Relaxed crystal structures

Lu2NiIr (Fm-3m), relaxed in r2SCAN:
{"group": "Fm-3m", "cell": {"a": 6.62}, "sites": [["Lu", "8c", 0.25, 0.25, 0.25], ["Ni", "4a", 0, 0, 0], ["Ir", "4b", 0.5, 0.5, 0.5]]}

Y2NiRh (Fm-3m), relaxed in r2SCAN:
{"group": "Fm-3m", "cell": {"a": 6.795}, "sites": [["Y", "8c", 0.25, 0.25, 0.25], ["Ni", "4a", 0, 0, 0], ["Rh", "4b", 0.5, 0.5, 0.5]]}

Y2NiRu (Fm-3m), relaxed in r2SCAN:
{"group": "Fm-3m", "cell": {"a": 6.778}, "sites": [["Y", "8c", 0.25, 0.25, 0.25], ["Ni", "4a", 0, 0, 0], ["Ru", "4b", 0.5, 0.5, 0.5]]}

Y2NiPt (Fm-3m), relaxed in r2SCAN:
{"group": "Fm-3m", "cell": {"a": 6.867}, "sites": [["Y", "8c", 0.25, 0.25, 0.25], ["Ni", "4a", 0, 0, 0], ["Pt", "4b", 0.5, 0.5, 0.5]]}

La2NiIr (Fm-3m), relaxed in r2SCAN:
{"group": "Fm-3m", "cell": {"a": 7.122}, "sites": [["La", "8c", 0.25, 0.25, 0.25], ["Ni", "4a", 0, 0, 0], ["Ir", "4b", 0.5, 0.5, 0.5]]}
